Relaxed structures from a DFT study of these cases:
- N in place of one Rh atom 0.2 Å below the Al/Rh-terminated RhAl(110) surface
- N in place of one Rh atom 2.3 Å below the Al/Rh-terminated RhAl(110) surface
- N in place of one Rh atom 4.3 Å below the Al/Rh-terminated RhAl(110) surface

They can include metastable forms, forms that only their symmetry keeps from distorting, and reference structures, such as a clean host or a free molecule. Many lattices were held, and may come from another functional. Learned potentials proposed many of the starting structures, and made any amorphous part.

A slab (36 Al, 1 N and 35 Rh atoms), relaxed in rev-vdW-DF2 with the first 24 atoms held:
72
Lattice="8.9631 0 0 -2.9877 8.4505 0 0 0 24.1" pbc="T T F"
Rh 4.482 0 5.5
Al 1.992 0.704 5.5
Rh -0.498 1.408 5.5
Al 5.975 2.113 5.5
Rh 3.486 2.817 5.5
Al 0.996 3.521 5.5
Rh -1.494 4.225 5.5
Al 4.979 4.929 5.5
Rh 2.49 5.634 5.5
Al 0 6.338 5.5
Rh -2.49 7.042 5.5
Al 3.984 7.746 5.5
Al 0 0 7.613
Rh 6.473 0.704 7.613
Al 3.984 1.408 7.613
Rh 1.494 2.113 7.613
Al -0.996 2.817 7.613
Rh 5.477 3.521 7.613
Al 2.988 4.225 7.613
Rh 0.498 4.929 7.613
Al -1.992 5.634 7.613
Rh 4.482 6.338 7.613
Al 1.992 7.042 7.613
Rh -0.498 7.746 7.613
Al 1.994 0.706 9.716
Rh -0.498 1.411 9.715
Al 5.971 2.112 9.71
Rh 3.48 2.817 9.718
Al 0.996 3.526 9.718
Rh -1.492 4.225 9.724
Al 4.977 4.928 9.709
Rh 2.487 5.632 9.727
Al 0.004 6.335 9.718
Rh -2.484 7.043 9.708
Al 3.983 7.747 9.708
Rh 1.494 8.449 9.723
Al 0.002 0.002 11.82
Rh 6.469 0.705 11.813
Rh 1.492 2.122 11.819
Al 7.963 2.821 11.838
Rh 5.461 3.516 11.815
Rh 0.494 4.927 11.844
Al -1.988 5.631 11.832
Rh 4.498 6.342 11.8
Rh -0.494 7.74 11.816
Al 3.977 1.406 11.851
Al 2.98 4.236 11.86
Al 1.998 7.031 11.858
Al 1.99 0.701 13.914
Rh 8.458 1.412 13.883
Rh 3.469 2.819 13.934
Rh -1.47 4.234 13.912
Rh 2.47 5.628 13.921
Rh 6.471 7.038 13.877
Al 3.982 7.752 13.949
Rh 1.487 8.441 13.918
Al 5.96 2.109 13.957
Al 0.984 3.555 14.047
Al 4.975 4.921 13.953
Al 0.013 6.311 14.033
Rh 6.455 0.698 15.949
Rh 1.455 2.042 15.935
Rh 5.529 3.527 15.948
Rh 4.499 6.352 15.923
Rh -0.56 7.777 15.925
Al 7.963 2.765 16.087
Al 6.935 5.684 16.071
Al 5.933 8.414 16.143
Al 3.991 1.412 16.173
Al 2.954 4.018 16.227
Al 1.819 7.15 16.229
N 2.778 5.725 16.81

A slab (36 Al, 1 N and 35 Rh atoms), relaxed in rev-vdW-DF2 with the first 24 atoms held:
72
Lattice="8.9631 0 0 -2.9877 8.4505 0 0 0 24.1" pbc="T T F"
Rh 4.482 0 5.5
Al 1.992 0.704 5.5
Rh -0.498 1.408 5.5
Al 5.975 2.113 5.5
Rh 3.486 2.817 5.5
Al 0.996 3.521 5.5
Rh -1.494 4.225 5.5
Al 4.979 4.929 5.5
Rh 2.49 5.634 5.5
Al 0 6.338 5.5
Rh -2.49 7.042 5.5
Al 3.984 7.746 5.5
Al 0 0 7.613
Rh 6.473 0.704 7.613
Al 3.984 1.408 7.613
Rh 1.494 2.113 7.613
Al -0.996 2.817 7.613
Rh 5.477 3.521 7.613
Al 2.988 4.225 7.613
Rh 0.498 4.929 7.613
Al -1.992 5.634 7.613
Rh 4.482 6.338 7.613
Al 1.992 7.042 7.613
Rh -0.498 7.746 7.613
Al 1.994 0.695 9.721
Rh -0.496 1.407 9.718
Al 5.973 2.111 9.709
Rh 3.476 2.811 9.709
Al 0.992 3.53 9.715
Rh -1.491 4.229 9.722
Al 4.981 4.929 9.708
Rh 2.487 5.638 9.724
Al 0 6.34 9.72
Rh -2.481 7.043 9.715
Al 3.986 7.747 9.711
Rh 1.493 8.448 9.722
Rh 6.469 0.699 11.82
Al 3.981 1.394 11.84
Rh 1.491 2.119 11.811
Al 7.963 2.815 11.819
Rh 5.462 3.512 11.798
Al 2.99 4.227 11.817
Rh 0.497 4.94 11.837
Rh 4.504 6.346 11.806
Rh -0.499 7.736 11.841
Al -2.978 8.439 11.845
Al -1.986 5.638 11.859
Al 1.987 7.045 11.86
Al 1.972 0.764 13.919
Rh 8.446 1.403 13.889
Rh 3.499 2.832 13.892
Rh -1.474 4.192 13.879
Al 5.013 4.95 13.949
Rh 2.503 5.601 13.883
Rh 1.452 8.43 13.939
Al 5.956 2.093 13.963
Al 0.981 3.561 13.962
Rh -2.459 7.049 13.958
Al 3.97 7.733 13.964
Al 0.022 6.272 14.146
Rh 1.445 2.243 15.933
Rh 5.568 3.575 15.949
Rh 6.396 0.646 15.968
Rh 4.444 6.326 15.962
Rh -0.617 8.098 16.017
Al 7.911 2.716 16.097
Al 3.077 4.209 16.088
Al -1.796 5.617 16.118
Al 1.864 6.885 16.115
Al 8.869 0.032 16.152
Al 4.013 1.531 16.163
N 0.064 6.162 16.17

A slab (36 Al, 1 N and 35 Rh atoms), relaxed in rev-vdW-DF2 with the first 24 atoms held:
72
Lattice="8.9631 0 0 -2.9877 8.4505 0 0 0 24.1" pbc="T T F"
Rh 4.482 0 5.5
Al 1.992 0.704 5.5
Rh -0.498 1.408 5.5
Al 5.975 2.113 5.5
Rh 3.486 2.817 5.5
Al 0.996 3.521 5.5
Rh -1.494 4.225 5.5
Al 4.979 4.929 5.5
Rh 2.49 5.634 5.5
Al 0 6.338 5.5
Rh -2.49 7.042 5.5
Al 3.984 7.746 5.5
Al 0 0 7.613
Rh 6.473 0.704 7.613
Al 3.984 1.408 7.613
Rh 1.494 2.113 7.613
Al -0.996 2.817 7.613
Rh 5.477 3.521 7.613
Al 2.988 4.225 7.613
Rh 0.498 4.929 7.613
Al -1.992 5.634 7.613
Rh 4.482 6.338 7.613
Al 1.992 7.042 7.613
Rh -0.498 7.746 7.613
Al 2.009 0.712 9.728
Rh -0.496 1.418 9.724
Al 5.957 2.104 9.734
Rh 3.477 2.825 9.739
Al 0.997 3.53 9.72
Rh 7.443 4.205 9.692
Al 4.982 4.916 9.685
Rh 2.491 5.633 9.745
Al 0.015 6.329 9.718
Rh -2.432 7.063 9.674
Al 3.983 7.764 9.684
Rh 1.498 8.44 9.737
Rh 4.652 6.405 11.638
Al 0.041 0.028 11.828
Rh 6.464 0.665 11.833
Rh 1.5 2.134 11.842
Al 7.933 2.799 11.841
Rh 5.436 3.541 11.837
Rh 0.435 4.896 11.812
Al -1.972 5.629 11.82
Rh -0.464 7.737 11.844
Al 3.989 1.41 11.858
Al 2.944 4.333 11.999
Al 2.027 6.932 11.995
N 3.27 5.912 13.147
Rh 4.435 0.002 13.942
Rh 8.421 1.377 13.895
Al 5.941 2.102 13.944
Rh 3.434 2.782 13.943
Rh 7.406 4.221 13.893
Rh 6.442 7.025 13.89
Al 1.943 0.682 13.965
Al 0.947 3.539 13.974
Al 4.792 4.985 13.997
Al 0.005 6.296 13.976
Al 3.884 7.59 13.994
Rh 6.43 0.658 15.942
Rh 5.415 3.528 15.937
Rh 1.47 2.116 15.961
Rh 0.465 4.909 15.984
Rh -0.503 7.726 15.96
Al 8.96 0 16.11
Al 7.91 2.79 16.079
Al 6.948 5.623 16.094
Rh 4.507 6.351 16.093
Al 3.958 1.397 16.195
Al 2.949 4.246 16.19
Al 1.977 6.998 16.191

A slab (36 Al, 1 N and 35 Rh atoms), relaxed in rev-vdW-DF2 with the first 24 atoms held:
72
Lattice="8.9631 0 0 -2.9877 8.4505 0 0 0 24.1" pbc="T T F"
Rh 4.482 0 5.5
Al 1.992 0.704 5.5
Rh -0.498 1.408 5.5
Al 5.975 2.113 5.5
Rh 3.486 2.817 5.5
Al 0.996 3.521 5.5
Rh -1.494 4.225 5.5
Al 4.979 4.929 5.5
Rh 2.49 5.634 5.5
Al 0 6.338 5.5
Rh -2.49 7.042 5.5
Al 3.984 7.746 5.5
Al 0 0 7.613
Rh 6.473 0.704 7.613
Al 3.984 1.408 7.613
Rh 1.494 2.113 7.613
Al -0.996 2.817 7.613
Rh 5.477 3.521 7.613
Al 2.988 4.225 7.613
Rh 0.498 4.929 7.613
Al -1.992 5.634 7.613
Rh 4.482 6.338 7.613
Al 1.992 7.042 7.613
Rh -0.498 7.746 7.613
Al 2 0.715 9.721
Rh -0.498 1.411 9.712
Al 5.965 2.115 9.723
Rh 3.483 2.827 9.732
Al 0.997 3.52 9.727
Rh 7.441 4.214 9.686
Al 4.974 4.928 9.726
Rh 2.49 5.627 9.742
Al -0.001 6.336 9.702
Rh -2.463 7.055 9.686
Al 3.988 7.748 9.702
Rh 1.5 8.44 9.718
Al 0.021 0.014 11.828
Rh 6.489 0.7 11.816
Al 3.998 1.365 11.811
Rh 1.513 2.128 11.833
Al -0.994 2.825 11.833
Rh 5.454 3.517 11.841
Rh 0.44 4.942 11.778
Al 6.945 5.623 11.823
Rh 4.51 6.385 11.774
Rh -0.496 7.732 11.814
Al 2.013 6.989 11.898
Al 2.951 4.321 12.008
Rh -0.467 1.432 13.891
Rh 3.578 2.543 13.922
Rh 7.455 4.233 13.891
Rh 6.459 7.024 13.885
Rh 1.531 8.369 13.905
Al 1.979 0.65 13.953
Al 6.022 2.093 13.955
Al 1.087 3.674 13.975
N 2.879 4.515 13.962
Al 4.802 4.979 13.976
Al 0.041 6.311 13.961
Al 3.98 7.719 13.961
Rh 1.51 2.141 15.94
Rh 5.46 3.529 15.937
Al 2.938 4.37 15.942
Rh 6.495 0.708 15.962
Rh 0.406 4.956 16.023
Rh 4.524 6.426 16.019
Rh -0.51 7.729 15.954
Al 0.033 0.042 16.099
Al 7.964 2.819 16.086
Al 6.931 5.631 16.093
Al 1.994 7.034 16.133
Al 4.001 1.36 16.156

A slab (36 Al, 1 N and 35 Rh atoms), relaxed in rev-vdW-DF2 with the first 24 atoms held:
72
Lattice="8.9631 0 0 -2.9877 8.4505 0 0 0 24.1" pbc="T T F"
Rh 4.482 0 5.5
Al 1.992 0.704 5.5
Rh -0.498 1.408 5.5
Al 5.975 2.113 5.5
Rh 3.486 2.817 5.5
Al 0.996 3.521 5.5
Rh -1.494 4.225 5.5
Al 4.979 4.929 5.5
Rh 2.49 5.634 5.5
Al 0 6.338 5.5
Rh -2.49 7.042 5.5
Al 3.984 7.746 5.5
Al 0 0 7.613
Rh 6.473 0.704 7.613
Al 3.984 1.408 7.613
Rh 1.494 2.113 7.613
Al -0.996 2.817 7.613
Rh 5.477 3.521 7.613
Al 2.988 4.225 7.613
Rh 0.498 4.929 7.613
Al -1.992 5.634 7.613
Rh 4.482 6.338 7.613
Al 1.992 7.042 7.613
Rh -0.498 7.746 7.613
Al 1.998 0.707 9.714
Rh -0.498 1.408 9.72
Al 5.968 2.109 9.714
Rh 3.487 2.824 9.724
Al 0.996 3.524 9.708
Rh 7.453 4.22 9.709
Al 4.976 4.932 9.71
Rh 2.49 5.634 9.733
Al 0.003 6.335 9.71
Rh -2.474 7.048 9.709
Al 3.984 7.743 9.708
Rh 1.492 8.443 9.724
Al 0.005 0 11.83
Rh 6.467 0.69 11.812
Al 3.983 1.408 11.83
Rh 1.5 2.126 11.812
Al 7.962 2.817 11.83
Rh 5.47 3.53 11.827
Rh 0.497 4.928 11.813
Al -1.992 5.634 11.831
Rh 4.482 6.339 11.813
Rh -0.491 7.737 11.827
Al 2.969 4.274 11.903
Al 2.01 6.993 11.903
Rh 4.488 0.002 13.892
Al 1.982 0.698 13.922
Rh -0.498 1.408 13.872
Al 5.984 2.118 13.922
Rh 3.479 2.815 13.892
Rh -1.475 4.239 13.893
Rh 6.454 7.029 13.893
Al 1.026 3.566 13.961
Al 4.915 4.943 13.959
Al 0.064 6.325 13.959
Al 3.952 7.701 13.961
Rh 6.482 0.736 15.922
Rh 1.485 2.08 15.922
Rh 5.495 3.505 15.914
Rh -0.516 7.763 15.914
Rh 0.499 4.935 15.957
Rh 4.479 6.332 15.957
Al -0.985 2.836 16.105
Al -1.992 5.634 16.07
Al 5.964 8.431 16.105
Al 3.983 1.408 16.186
Al 3.059 4.009 16.193
Al 1.92 7.257 16.192
N 2.489 5.633 16.736

A slab (36 Al, 1 N and 35 Rh atoms), relaxed in rev-vdW-DF2 with the first 24 atoms held:
72
Lattice="8.9631 0 0 -2.9877 8.4505 0 0 0 24.1" pbc="T T F"
Rh 4.482 0 5.5
Al 1.992 0.704 5.5
Rh -0.498 1.408 5.5
Al 5.975 2.113 5.5
Rh 3.486 2.817 5.5
Al 0.996 3.521 5.5
Rh -1.494 4.225 5.5
Al 4.979 4.929 5.5
Rh 2.49 5.634 5.5
Al 0 6.338 5.5
Rh -2.49 7.042 5.5
Al 3.984 7.746 5.5
Al 0 0 7.613
Rh 6.473 0.704 7.613
Al 3.984 1.408 7.613
Rh 1.494 2.113 7.613
Al -0.996 2.817 7.613
Rh 5.477 3.521 7.613
Al 2.988 4.225 7.613
Rh 0.498 4.929 7.613
Al -1.992 5.634 7.613
Rh 4.482 6.338 7.613
Al 1.992 7.042 7.613
Rh -0.498 7.746 7.613
Al 1.994 0.705 9.695
Rh 8.462 1.414 9.722
Al 5.957 2.105 9.728
Rh 3.469 2.826 9.736
Rh 7.451 4.219 9.704
Al 4.968 4.934 9.73
Rh 2.508 5.641 9.661
Al 0.011 6.295 9.749
Rh -2.484 7.036 9.72
Al 3.984 7.739 9.732
Rh 1.486 8.433 9.735
Al 0.977 3.562 9.75
Rh 6.462 0.688 11.828
Rh 1.483 2.091 11.785
Al -0.999 2.86 11.822
Rh 5.457 3.529 11.826
Al -1.946 5.599 11.83
Rh 4.469 6.328 11.849
Rh -0.514 7.758 11.784
Al 5.957 8.44 11.834
Al 3.984 1.41 11.855
Al 2.834 4.291 11.857
Al 1.917 6.896 11.855
N 1.317 5.222 12.716
Al 0.985 3.631 13.836
Al 0.058 6.243 13.841
Al 2.035 0.719 13.941
Rh -0.46 1.454 13.869
Rh 3.485 2.857 13.891
Rh 7.416 4.188 13.916
Rh -2.419 7.037 13.869
Rh 1.526 8.418 13.896
Al 5.965 2.104 13.967
Al 5.042 4.937 14.016
Al 4.08 7.797 13.994
Rh 2.727 5.733 14.171
Rh 1.523 2.168 15.906
Rh 0.532 4.937 15.938
Rh -0.452 7.718 15.912
Rh 6.504 0.73 15.969
Rh 5.449 3.49 16.017
Al 0.074 0.062 16.089
Al 3.978 1.389 16.12
Al -0.976 2.843 16.13
Al -1.923 5.595 16.128
Rh 4.629 6.394 16.075
Al 3.024 4.248 16.218
Al 2.039 7.072 16.221

A slab (36 Al, 1 N and 35 Rh atoms), relaxed in rev-vdW-DF2 with the first 24 atoms held:
72
Lattice="8.9631 0 0 -2.9877 8.4505 0 0 0 24.1" pbc="T T F"
Rh 4.482 0 5.5
Al 1.992 0.704 5.5
Rh -0.498 1.408 5.5
Al 5.975 2.113 5.5
Rh 3.486 2.817 5.5
Al 0.996 3.521 5.5
Rh -1.494 4.225 5.5
Al 4.979 4.929 5.5
Rh 2.49 5.634 5.5
Al 0 6.338 5.5
Rh -2.49 7.042 5.5
Al 3.984 7.746 5.5
Al 0 0 7.613
Rh 6.473 0.704 7.613
Al 3.984 1.408 7.613
Rh 1.494 2.113 7.613
Al -0.996 2.817 7.613
Rh 5.477 3.521 7.613
Al 2.988 4.225 7.613
Rh 0.498 4.929 7.613
Al -1.992 5.634 7.613
Rh 4.482 6.338 7.613
Al 1.992 7.042 7.613
Rh -0.498 7.746 7.613
Rh 2.658 5.699 9.56
Al 1.994 0.704 9.722
Rh -0.493 1.429 9.735
Al 5.938 2.09 9.731
Rh 3.449 2.83 9.735
Rh 7.393 4.188 9.699
Al 4.995 4.919 9.729
Rh -2.467 7.031 9.739
Al 4.013 7.779 9.73
Rh 1.475 8.416 9.732
Al 0.947 3.624 9.857
Al 0.024 6.225 9.855
N 1.244 5.194 11.018
Rh 6.428 0.676 11.835
Al 3.945 1.395 11.828
Rh 5.423 3.514 11.841
Rh 4.439 6.316 11.842
Al 5.922 8.426 11.848
Rh 1.442 2.07 11.855
Al 7.93 2.846 11.85
Al 2.78 4.275 11.855
Al 6.984 5.588 11.854
Al 1.867 6.872 11.853
Rh -0.558 7.746 11.856
Rh 8.426 1.402 13.902
Rh 3.425 2.816 13.881
Rh 7.411 4.201 13.926
Rh 6.458 7.024 13.909
Rh 1.453 8.411 13.88
Al 1.96 0.69 13.996
Al 5.917 2.091 13.972
Al 0.939 3.534 13.95
Al 4.939 4.924 13.993
Rh 2.487 5.633 14.006
Al -0.028 6.289 13.956
Al 3.965 7.723 13.984
Rh 6.434 0.689 15.967
Rh 1.457 2.111 15.975
Rh 5.409 3.493 15.993
Rh 0.455 4.908 15.973
Rh 4.501 6.342 16.029
Rh -0.527 7.72 15.98
Al 8.944 -0.001 16.135
Al 3.935 1.38 16.113
Al 7.924 2.798 16.148
Al 2.949 4.215 16.167
Al 6.945 5.611 16.155
Al 1.963 7.032 16.167
